Relaxed crystal structures

CrP4 (C2/c), no spin, relaxed in r2SCAN:
{"group": "C2/c", "cell": {"a": 5.179, "b": 10.709, "c": 5.726, "beta": 110.56}, "sites": [["Cr", "4e", 0, 0.061, 0.25], ["P", "8f", 0.2264, 0.2802, 0.8095], ["P", "8f", 0.2275, 0.4115, 0.3229]]}

WP4 (C2/c), relaxed in r2SCAN:
{"group": "C2/c", "cell": {"a": 5.324, "b": 11.137, "c": 5.875, "beta": 111.02}, "sites": [["W", "4e", 0, 0.0599, 0.25], ["P", "8f", 0.2229, 0.2772, 0.812], ["P", "8f", 0.2216, 0.4064, 0.317]]}

MoP4 (C2/c), relaxed in PBEsol:
{"group": "C2/c", "cell": {"a": 5.293, "b": 11.114, "c": 5.778, "beta": 110.49}, "sites": [["Mo", "4e", 0, 0.058, 0.25], ["P", "8f", 0.2229, 0.2797, 0.81], ["P", "8f", 0.2214, 0.4045, 0.318]]}
